Relaxed structures: Pbam Ru5Si3(100) on P-3m1 MgBr2(0001)

2 cells of Ru5Si3(100) on 6 of MgBr2(0001), with [001] along [11-20]; the film is strained by +1.6% and −4.8% in the plane and +2.6% along its normal. The learned potential PET-MAD placed the film on the substrate, for up to three pairs of terminations. DFT then relaxed up to 6 Å on each side of the interface, with the rest of the substrate held and the rest of the film rigid, and the same atoms of each slab alone.

The interface (36 Br, 18 Mg, 50 Ru and 30 Si atoms), relaxed in r2SCAN+rVV10:
134
Lattice="3.8236 0 0 0 19.8681 0 0 0 44.8" pbc="T T F"
Br 1.914 1.105 7.181
Br 0.002 4.416 7.181
Br 1.914 7.728 7.181
Br 0.002 11.039 7.181
Br 1.914 14.35 7.181
Br 0.002 17.662 7.181
Mg 0 0.002 8.684
Mg 1.912 3.314 8.684
Mg 0 6.625 8.684
Mg 1.912 9.937 8.684
Mg 0 13.248 8.684
Mg 1.912 16.559 8.684
Br 0.003 2.209 10.179
Br 1.914 5.52 10.179
Br 0.003 8.832 10.179
Br 1.914 12.143 10.179
Br 0.003 15.454 10.179
Br 1.914 18.766 10.179
Br 1.912 1.104 13.439
Br 0 4.415 13.439
Br 1.912 7.726 13.439
Br 0 11.038 13.439
Br 1.912 14.349 13.439
Br 0 17.661 13.439
Mg 0 0 14.936
Mg 1.912 3.311 14.936
Mg 0 6.623 14.936
Mg 1.912 9.934 14.936
Mg 0 13.245 14.936
Mg 1.912 16.557 14.936
Br 0 2.208 16.434
Br 1.912 5.519 16.434
Br 0 8.83 16.434
Br 1.912 12.142 16.434
Br 0 15.453 16.434
Br 1.912 18.764 16.434
Br 1.824 1.11 19.605
Br 1.904 7.683 19.576
Br 0.091 11.047 19.605
Br 0.011 17.618 19.578
Br 3.723 4.41 19.655
Br 2.016 14.347 19.657
Mg 1.799 3.299 21.132
Mg 3.777 6.641 21.117
Mg 1.983 9.878 21.073
Mg 0.117 13.235 21.132
Mg 1.962 16.577 21.119
Mg 3.756 19.811 21.075
Br 3.683 2.154 22.614
Br 0.057 8.812 22.564
Br 2.057 12.087 22.613
Br 1.858 18.748 22.568
Br 1.788 5.51 22.661
Br 0.128 15.445 22.663
Ru 2.908 2.364 25.16
Ru 2.851 12.298 25.156
Ru 0.995 5.637 25.314
Ru 0.939 15.571 25.314
Si 2.901 0.069 25.762
Si 2.858 10.005 25.761
Si 0.989 3.404 26.057
Si 0.946 13.338 26.055
Si 2.889 6.746 26.346
Ru 0.96 8.432 26.312
Si 2.869 16.678 26.347
Ru 0.975 18.366 26.314
Ru 0.992 1.183 26.944
Ru 0.942 11.118 26.943
Ru 2.9 4.422 27.033
Ru 2.859 14.353 27.033
Ru 0.973 6.138 27.939
Ru 0.962 16.071 27.939
Ru 2.869 9.579 28.07
Ru 2.889 19.515 28.072
Si 2.895 2.052 28.243
Si 2.864 11.983 28.246
Ru 0.978 3.442 28.832
Si 0.962 8.358 28.766
Ru 0.957 13.376 28.833
Si 0.973 18.291 28.766
Si 2.884 4.952 29.369
Si 2.875 14.886 29.369
Ru 0.973 0.749 29.644
Ru 0.962 10.684 29.644
Ru 2.878 7.371 29.737
Ru 2.881 17.304 29.737
Ru 2.88 2.396 30.617
Ru 2.877 12.329 30.618
Ru 0.967 5.691 30.665
Ru 0.967 15.625 30.665
Si 2.879 9.864 30.889
Si 2.879 19.798 30.889
Si 0.965 3.462 31.498
Ru 0.969 8.428 31.502
Si 0.965 13.396 31.498
Ru 0.969 18.362 31.502
Si 2.879 6.994 32.115
Si 2.879 16.928 32.115
Ru 0.969 1.239 32.337
Ru 0.969 11.173 32.337
Ru 2.877 4.538 32.389
Ru 2.877 14.472 32.389
Ru 0.968 6.187 33.336
Ru 2.88 9.523 33.263
Ru 0.968 16.121 33.336
Ru 2.88 19.457 33.263
Si 2.881 2.026 33.547
Si 2.881 11.96 33.547
Ru 0.967 3.485 34.163
Si 0.968 8.487 34.16
Ru 0.967 13.419 34.163
Si 0.968 18.421 34.16
Si 2.879 4.851 34.825
Si 2.879 14.786 34.825
Ru 2.88 7.311 34.917
Ru 2.88 17.245 34.917
Ru 0.966 0.775 35.01
Ru 0.966 10.709 35.01
Ru 2.877 2.412 35.92
Ru 2.877 12.346 35.92
Ru 0.966 5.774 36.002
Ru 0.966 15.708 36.002
Si 2.881 0.106 36.615
Ru 0.97 8.442 36.646
Si 2.881 10.04 36.615
Ru 0.97 18.376 36.646
Si 0.966 3.516 36.827
Si 0.966 13.45 36.827
Si 2.881 6.907 37.246
Si 2.881 16.842 37.246
Ru 0.969 1.233 37.584
Ru 0.969 11.167 37.584
Ru 2.878 4.575 37.699
Ru 2.878 14.509 37.699

The strained slab of Pbam Ru5Si3(100) alone (50 Ru and 30 Si atoms), relaxed in r2SCAN+rVV10:
80
Lattice="3.8236 0 0 0 19.8681 0 0 0 25.6" pbc="T T F"
Ru 2.878 2.355 6.563
Ru 0.967 5.625 6.649
Ru 2.878 12.289 6.56
Ru 0.967 15.56 6.648
Si 2.878 0.019 7.063
Si 2.878 9.954 7.062
Si 0.966 3.392 7.419
Si 0.966 13.326 7.416
Si 2.878 6.752 7.635
Ru 0.966 8.389 7.625
Si 2.878 16.684 7.636
Ru 0.966 18.322 7.626
Ru 0.967 1.128 8.244
Ru 0.967 11.062 8.243
Ru 2.878 4.462 8.348
Ru 2.878 14.394 8.347
Ru 0.967 6.121 9.254
Ru 0.967 16.054 9.254
Ru 2.878 9.555 9.377
Ru 2.878 19.49 9.378
Si 2.878 2.041 9.495
Si 2.878 11.973 9.497
Ru 0.967 3.411 10.111
Si 0.966 8.334 10.093
Ru 0.967 13.346 10.111
Si 0.966 18.267 10.093
Si 2.878 4.913 10.696
Si 2.878 14.847 10.696
Ru 0.966 0.719 10.946
Ru 0.966 10.653 10.946
Ru 2.878 7.341 11.046
Ru 2.878 17.274 11.046
Ru 2.877 2.373 11.891
Ru 2.877 12.307 11.892
Ru 0.966 5.659 11.966
Ru 0.966 15.593 11.966
Si 2.878 9.831 12.19
Si 2.878 19.765 12.19
Si 0.964 3.43 12.8
Ru 0.968 8.395 12.803
Si 0.964 13.364 12.8
Ru 0.968 18.329 12.803
Si 2.878 6.962 13.416
Si 2.878 16.896 13.416
Ru 0.968 1.206 13.638
Ru 0.968 11.141 13.638
Ru 2.876 4.506 13.69
Ru 2.876 14.44 13.69
Ru 0.967 6.155 14.637
Ru 2.879 9.491 14.564
Ru 0.967 16.089 14.637
Ru 2.879 19.424 14.564
Si 2.88 1.994 14.848
Si 2.88 11.928 14.848
Ru 0.966 3.453 15.464
Si 0.967 8.455 15.461
Ru 0.966 13.387 15.464
Si 0.967 18.389 15.461
Si 2.878 4.819 16.126
Si 2.878 14.753 16.126
Ru 2.879 7.279 16.219
Ru 2.879 17.213 16.219
Ru 0.965 0.743 16.312
Ru 0.965 10.677 16.312
Ru 2.876 2.38 17.222
Ru 2.876 12.314 17.222
Ru 0.965 5.742 17.303
Ru 0.965 15.676 17.303
Si 2.88 0.074 17.916
Ru 0.969 8.41 17.947
Si 2.88 10.008 17.916
Ru 0.969 18.344 17.947
Si 0.965 3.484 18.128
Si 0.965 13.418 18.128
Si 2.88 6.875 18.547
Si 2.88 16.809 18.547
Ru 0.968 1.2 18.885
Ru 0.968 11.134 18.885
Ru 2.877 4.543 19
Ru 2.877 14.477 19

The interface (36 Br, 18 Mg, 50 Ru and 30 Si atoms), relaxed in r2SCAN+rVV10:
134
Lattice="3.8236 0 0 0 19.8681 0 0 0 44.8" pbc="T T F"
Br 1.914 1.105 7.245
Br 0.002 4.416 7.245
Br 1.914 7.728 7.245
Br 0.002 11.039 7.245
Br 1.914 14.35 7.245
Br 0.002 17.662 7.245
Mg 0 0.002 8.748
Mg 1.912 3.314 8.748
Mg 0 6.625 8.748
Mg 1.912 9.937 8.748
Mg 0 13.248 8.748
Mg 1.912 16.559 8.748
Br 0.003 2.209 10.243
Br 1.914 5.52 10.243
Br 0.003 8.832 10.243
Br 1.914 12.143 10.243
Br 0.003 15.454 10.243
Br 1.914 18.766 10.243
Br 1.912 1.104 13.503
Br 0 4.415 13.503
Br 1.912 7.726 13.503
Br 0 11.038 13.503
Br 1.912 14.349 13.503
Br 0 17.661 13.503
Mg 0 0 15
Mg 1.912 3.311 15
Mg 0 6.623 15
Mg 1.912 9.934 15
Mg 0 13.245 15
Mg 1.912 16.557 15
Br 0 2.208 16.498
Br 1.912 5.519 16.498
Br 0 8.83 16.498
Br 1.912 12.142 16.498
Br 0 15.453 16.498
Br 1.912 18.764 16.498
Br 1.923 1.064 19.618
Br 0.026 10.998 19.616
Br 3.735 4.437 19.679
Br 1.813 7.706 19.726
Br 2.038 14.372 19.678
Br 0.139 17.641 19.728
Mg 0.058 0.012 21.13
Mg 1.832 3.283 21.139
Mg 1.893 9.946 21.128
Mg 0.119 13.219 21.137
Mg 3.712 6.601 21.237
Mg 2.064 16.536 21.238
Br 3.751 2.176 22.572
Br 2.024 12.111 22.569
Br 1.78 5.505 22.731
Br 3.694 8.831 22.716
Br 0.173 15.439 22.731
Br 2.086 18.765 22.719
Ru 3.03 8.555 25.315
Ru 2.776 18.489 25.314
Ru 0.999 5.863 25.516
Ru 0.989 15.796 25.516
Si 1.029 2.98 25.588
Si 0.957 12.915 25.589
Ru 1.009 0.598 26.178
Ru 0.977 10.532 26.177
Ru 2.931 4.144 26.356
Ru 2.879 14.077 26.357
Si 1.081 8.045 26.559
Si 0.904 17.979 26.559
Si 2.919 1.747 27.051
Si 2.89 11.681 27.051
Ru 2.947 6.672 27.311
Ru 2.863 16.605 27.311
Si 1.025 5.281 27.857
Ru 2.904 9.425 27.892
Si 0.961 15.214 27.856
Ru 2.906 19.359 27.891
Ru 1.005 2.785 28.007
Ru 0.981 12.718 28.008
Ru 1 7.825 28.943
Ru 0.986 17.759 28.943
Ru 2.922 4.436 29.014
Ru 2.887 14.37 29.014
Si 0.993 0.32 29.18
Si 0.994 10.254 29.18
Ru 2.909 1.705 29.785
Si 2.905 6.705 29.849
Ru 2.901 11.639 29.786
Si 2.902 16.639 29.849
Si 0.996 3.167 30.439
Si 0.991 13.101 30.439
Ru 2.907 8.944 30.638
Ru 2.907 18.878 30.638
Ru 0.991 5.645 30.69
Ru 0.991 15.579 30.69
Ru 0.994 0.674 31.596
Ru 0.994 10.608 31.596
Ru 2.905 3.979 31.653
Ru 2.905 13.913 31.653
Si 0.995 8.152 31.872
Si 0.995 18.086 31.872
Si 2.906 1.749 32.484
Ru 2.904 6.716 32.487
Si 2.906 11.683 32.484
Ru 2.904 16.65 32.487
Si 0.995 5.285 33.082
Si 0.995 15.219 33.082
Ru 2.905 9.412 33.287
Ru 2.905 19.346 33.287
Ru 0.994 2.852 33.355
Ru 0.994 12.786 33.355
Ru 2.907 4.474 34.323
Ru 0.992 7.729 34.31
Ru 2.907 14.409 34.323
Ru 0.992 17.664 34.31
Si 0.994 0.299 34.464
Si 0.994 10.233 34.464
Ru 2.906 1.71 35.049
Ru 2.906 11.644 35.049
Si 2.905 6.715 35.137
Si 2.905 16.649 35.137
Si 0.996 3.097 35.749
Si 0.996 13.031 35.749
Ru 2.91 9.058 35.946
Ru 2.91 18.992 35.946
Ru 0.995 5.519 36.121
Ru 0.995 15.453 36.121
Ru 0.997 0.794 36.868
Si 0.995 8.042 36.929
Ru 0.997 10.728 36.868
Si 0.995 17.976 36.929
Ru 2.907 4.003 36.951
Ru 2.907 13.937 36.951
Ru 2.904 6.651 37.502
Ru 2.904 16.585 37.502
Si 2.908 1.771 37.629
Si 2.908 11.705 37.629

The strained slab of Pbam Ru5Si3(100) alone (50 Ru and 30 Si atoms), relaxed in r2SCAN+rVV10:
80
Lattice="3.8236 0 0 0 19.8681 0 0 0 25.6" pbc="T T F"
Ru 2.906 8.72 6.694
Ru 2.906 18.648 6.694
Si 0.994 2.88 6.817
Si 0.994 12.816 6.816
Ru 0.994 5.689 6.879
Ru 0.994 15.624 6.879
Ru 0.994 0.527 7.544
Ru 0.994 10.461 7.543
Ru 2.906 4.134 7.648
Ru 2.906 14.07 7.648
Si 0.994 7.927 7.806
Si 0.995 17.863 7.808
Si 2.906 1.752 8.318
Si 2.906 11.688 8.311
Ru 2.906 6.681 8.626
Ru 2.906 16.617 8.626
Si 0.994 5.287 9.211
Ru 2.906 9.436 9.239
Si 0.994 15.22 9.21
Ru 2.906 19.368 9.238
Ru 0.994 2.77 9.292
Ru 0.994 12.703 9.29
Ru 0.994 7.819 10.229
Ru 0.994 17.752 10.231
Ru 2.906 4.435 10.319
Ru 2.906 14.369 10.318
Si 0.994 0.317 10.506
Si 0.995 10.252 10.507
Ru 2.906 1.716 11.107
Ru 2.906 11.652 11.108
Si 2.905 6.712 11.167
Si 2.905 16.646 11.169
Si 0.994 3.177 11.733
Si 0.994 13.112 11.732
Ru 0.992 5.648 12.006
Ru 2.908 8.947 11.954
Ru 0.992 15.582 12.006
Ru 2.908 18.881 11.954
Ru 0.995 0.677 12.912
Ru 0.995 10.611 12.912
Ru 2.906 3.982 12.968
Ru 2.906 13.916 12.968
Si 0.996 8.155 13.188
Si 0.996 18.089 13.188
Si 2.907 1.752 13.8
Ru 2.906 6.719 13.803
Si 2.907 11.686 13.8
Ru 2.906 16.653 13.803
Si 0.996 5.288 14.398
Si 0.996 15.222 14.398
Ru 2.906 9.415 14.602
Ru 2.906 19.349 14.602
Ru 0.996 2.855 14.67
Ru 0.996 12.789 14.67
Ru 2.908 4.478 15.639
Ru 0.993 7.733 15.626
Ru 2.908 14.412 15.639
Ru 0.993 17.667 15.626
Si 0.996 0.302 15.78
Si 0.996 10.236 15.78
Ru 2.908 1.713 16.364
Ru 2.908 11.647 16.364
Si 2.906 6.718 16.453
Si 2.906 16.652 16.453
Si 0.997 3.1 17.065
Si 0.997 13.034 17.065
Ru 2.911 9.061 17.262
Ru 2.911 18.995 17.262
Ru 0.996 5.522 17.437
Ru 0.996 15.456 17.437
Ru 0.998 0.797 18.183
Si 0.997 8.045 18.245
Ru 0.998 10.731 18.183
Si 0.997 17.979 18.245
Ru 2.908 4.006 18.266
Ru 2.908 13.94 18.266
Ru 2.905 6.654 18.818
Ru 2.905 16.588 18.818
Si 2.909 1.774 18.945
Si 2.909 11.708 18.945

The interface (36 Br, 18 Mg, 50 Ru and 30 Si atoms), relaxed in r2SCAN+rVV10:
134
Lattice="3.8236 0 0 0 19.8681 0 0 0 44.8" pbc="T T F"
Br 1.914 1.105 7.182
Br 0.002 4.416 7.182
Br 1.914 7.728 7.182
Br 0.002 11.039 7.182
Br 1.914 14.35 7.182
Br 0.002 17.662 7.182
Mg 0 0.002 8.684
Mg 1.912 3.314 8.684
Mg 0 6.625 8.684
Mg 1.912 9.937 8.684
Mg 0 13.248 8.684
Mg 1.912 16.559 8.684
Br 0.003 2.209 10.179
Br 1.914 5.52 10.179
Br 0.003 8.832 10.179
Br 1.914 12.143 10.179
Br 0.003 15.454 10.179
Br 1.914 18.766 10.179
Br 1.912 1.104 13.439
Br 0 4.415 13.439
Br 1.912 7.726 13.439
Br 0 11.038 13.439
Br 1.912 14.349 13.439
Br 0 17.661 13.439
Mg 0 0 14.937
Mg 1.912 3.311 14.937
Mg 0 6.623 14.937
Mg 1.912 9.934 14.937
Mg 0 13.245 14.937
Mg 1.912 16.557 14.937
Br 0 2.208 16.434
Br 1.912 5.519 16.434
Br 0 8.83 16.434
Br 1.912 12.142 16.434
Br 0 15.453 16.434
Br 1.912 18.764 16.434
Br 2 1.049 19.643
Br 3.818 4.389 19.604
Br 3.761 10.982 19.646
Br 1.943 14.32 19.606
Br 1.821 7.74 19.667
Br 0.118 17.671 19.664
Mg 1.944 3.282 21.115
Mg 3.74 6.578 21.121
Mg 3.818 13.215 21.118
Mg 2.023 16.513 21.12
Mg 1.825 9.932 21.171
Mg 0.115 19.865 21.167
Br 0.075 2.178 22.604
Br 1.84 5.511 22.59
Br 1.864 12.112 22.61
Br 0.099 15.446 22.59
Br 3.664 8.783 22.73
Br 2.104 18.716 22.726
Ru 2.928 8.877 25.433
Ru 2.895 18.812 25.436
Si 2.912 4.03 25.53
Si 2.913 13.963 25.531
Si 0.983 0.252 26.105
Ru 1.001 2.935 26.148
Ru 2.931 6.277 26.08
Si 1.017 10.184 26.102
Ru 1 12.868 26.147
Ru 2.894 16.211 26.08
Ru 2.899 1.249 27.081
Ru 1.027 7.801 27.052
Ru 2.925 11.182 27.08
Ru 0.974 17.734 27.052
Si 1.014 5.35 27.288
Si 0.987 15.284 27.288
Ru 2.916 3.888 27.967
Si 2.93 8.904 27.992
Ru 2.909 13.822 27.966
Si 2.894 18.838 27.99
Si 0.998 2.518 28.572
Si 1.002 12.452 28.57
Ru 2.918 6.644 28.731
Ru 2.907 16.578 28.731
Ru 0.99 0.051 28.776
Ru 1.01 9.986 28.776
Ru 1.004 5.001 29.664
Ru 0.996 14.934 29.664
Ru 2.906 1.684 29.76
Ru 2.918 11.618 29.759
Si 1.005 7.436 30.003
Si 0.997 17.37 30.003
Si 2.913 3.938 30.608
Ru 2.916 8.908 30.569
Si 2.909 13.873 30.608
Ru 2.91 18.842 30.569
Si 1.001 0.41 31.197
Si 1.001 10.344 31.197
Ru 2.915 6.165 31.419
Ru 2.915 16.099 31.419
Ru 0.998 2.866 31.471
Ru 0.998 12.8 31.471
Ru 2.912 1.2 32.434
Ru 1.001 7.828 32.377
Ru 2.912 11.134 32.434
Ru 1.001 17.762 32.377
Si 1.002 5.372 32.654
Si 1.002 15.307 32.654
Ru 2.913 3.918 33.24
Si 2.914 8.888 33.214
Ru 2.913 13.852 33.24
Si 2.914 18.822 33.214
Si 1.002 2.549 33.917
Si 1.002 12.483 33.917
Ru 2.912 6.596 34.043
Ru 2.912 16.53 34.043
Ru 1.002 0.106 34.091
Ru 1.002 10.04 34.091
Ru 1 4.923 35.055
Ru 1 14.857 35.055
Ru 2.914 1.701 35.161
Si 1.002 7.466 35.164
Ru 2.914 11.636 35.161
Si 1.002 17.4 35.164
Ru 2.913 8.876 35.717
Ru 2.913 18.81 35.717
Si 2.912 3.944 36.101
Si 2.912 13.878 36.101
Si 1.003 0.286 36.5
Si 1.003 10.22 36.5
Ru 2.917 6.347 36.689
Ru 2.917 16.281 36.689
Ru 1.001 2.771 36.913
Ru 1.001 12.705 36.913
Si 1.004 5.172 37.5
Ru 1.003 7.987 37.458
Si 1.004 15.106 37.5
Ru 1.003 17.921 37.458
Ru 2.916 0.833 37.672
Ru 2.916 10.767 37.672

The strained slab of Pbam Ru5Si3(100) alone (50 Ru and 30 Si atoms), relaxed in r2SCAN+rVV10:
80
Lattice="3.8236 0 0 0 19.8681 0 0 0 25.6" pbc="T T F"
Si 2.915 4.021 6.698
Si 2.915 13.956 6.698
Ru 2.915 8.899 6.786
Ru 2.915 18.833 6.786
Si 1.003 0.333 7.34
Ru 2.915 6.254 7.31
Si 1.003 10.267 7.34
Ru 2.915 16.188 7.31
Ru 1.004 2.981 7.382
Ru 1.003 12.916 7.382
Ru 1.003 7.777 8.161
Ru 1.003 17.711 8.161
Ru 2.915 1.292 8.335
Ru 2.915 11.227 8.335
Si 1.004 5.344 8.54
Si 1.004 15.278 8.54
Ru 2.915 3.904 9.211
Si 2.915 8.897 9.217
Ru 2.915 13.838 9.211
Si 2.915 18.831 9.217
Si 1.004 2.509 9.806
Si 1.004 12.443 9.806
Ru 1.003 0.025 9.991
Ru 2.915 6.649 9.959
Ru 1.003 9.959 9.991
Ru 2.915 16.583 9.959
Ru 1.003 5.008 10.91
Ru 1.003 14.943 10.91
Ru 2.915 1.68 10.997
Ru 2.915 11.614 10.997
Si 1.004 7.429 11.255
Si 1.004 17.363 11.255
Si 2.914 3.935 11.845
Ru 2.916 8.907 11.798
Si 2.914 13.869 11.845
Ru 2.916 18.841 11.798
Si 1.004 0.411 12.433
Si 1.004 10.345 12.433
Ru 1.001 2.867 12.707
Ru 2.917 6.166 12.655
Ru 1.001 12.801 12.707
Ru 2.917 16.1 12.655
Ru 1.004 7.829 13.613
Ru 1.004 17.763 13.613
Ru 2.915 1.201 13.669
Ru 2.915 11.135 13.669
Si 1.005 5.373 13.889
Si 1.005 15.308 13.889
Si 2.917 8.889 14.449
Si 2.917 18.823 14.449
Ru 2.915 3.919 14.476
Ru 2.915 13.853 14.476
Si 1.005 2.55 15.152
Si 1.005 12.484 15.152
Ru 1.005 0.107 15.326
Ru 2.915 6.597 15.279
Ru 1.005 10.041 15.326
Ru 2.915 16.531 15.279
Ru 1.002 4.924 16.29
Ru 1.002 14.858 16.29
Ru 2.917 1.702 16.396
Si 1.005 7.467 16.4
Ru 2.917 11.636 16.396
Si 1.005 17.401 16.4
Ru 2.916 8.877 16.952
Ru 2.916 18.811 16.952
Si 2.915 3.945 17.337
Si 2.915 13.879 17.337
Si 1.006 0.287 17.736
Si 1.006 10.221 17.736
Ru 2.92 6.348 17.924
Ru 2.92 16.282 17.924
Ru 1.004 2.772 18.149
Ru 1.004 12.706 18.149
Si 1.007 5.173 18.735
Ru 1.006 7.988 18.694
Si 1.007 15.107 18.735
Ru 1.006 17.922 18.694
Ru 2.919 0.834 18.908
Ru 2.919 10.768 18.908
